Crystal record: Lu2ScO2 (I4/mmm)

Lu2ScO2 was derived from Lu2BiO2 (I4/mmm; itself a constructed crystal) by replacing Bi by Sc.

Method
Structure relaxed by r2SCAN in a DFT program. Relaxed separately: the hybrid HSE06, PBEsol and the hybrid HSEsol.

Computing times, on virtual CPUs of a shared AMD EPYC server
Method | k-points | One run
r2SCAN | 10×10×10 | 66 s on 1 CPU
PBEsol | 10×10×10 | 32 s on 1 CPU
r2SCAN (second run) | 10×10×10 | 36 s on 1 CPU
HSEsol | 8×8×8 | 59 s on 6 CPUs
HSE06 | 8×8×8 | 54 s on 6 CPUs
One run is the wall time to compute the 5-atom cell from scratch, at fixed geometry with those k-points, plus any analysis of its bands, orbitals and charges, which differs between methods.

HSE06 tends to make a metal's bands too wide and its moments too large, so a GGA is often nearer to measurement. HSEsol tends to make a metal's bands too wide and its moments too large, so a GGA is often nearer to measurement. HSEsol is HSE06's screened hybrid on PBEsol in place of PBE. The density of states is a broadened average over interpolated bands, and can be 20% or more from the value at the Fermi level itself.

Structure
Tetragonal, I4/mmm (No. 139), with a = 3.733 Å, c = 15.623 Å
O 4d (0, 1/2, 1/4)
Lu 4e (0, 0, 0.3199)
Sc 2a (0, 0, 0)

Properties
Property | Method and value
Formation energy (eV/atom) | r2SCAN gives −2.314, HSE06 gives −2.213, PBEsol gives −2.129
Volume per atom (Å³) | r2SCAN gives 21.77, HSE06 gives 22.05, PBEsol gives 21.13, HSEsol gives 21.45
Bulk modulus (GPa) | r2SCAN gives 59, PBEsol gives 57
Density of states at E_F (states/eV per atom) | r2SCAN gives 0.71, HSE06 gives 0.56, PBEsol gives 0.90, HSEsol gives 0.56
Shear modulus (GPa) | r2SCAN gives 32, PBEsol gives 31
Debye temperature from elasticity (K) | r2SCAN gives 262, PBEsol gives 256
Highest phonon at Γ (cm⁻¹) | HSE06 gives 583, PBEsol gives 577

It has no band gap in r2SCAN. It has none in HSEsol or HSE06 either. The machine-learned potential SevenNet-0 has no result, as it relaxes the crystal to another structure.

Stability
At 0 K, PBEsol finds no imaginary vibration at the zone centre.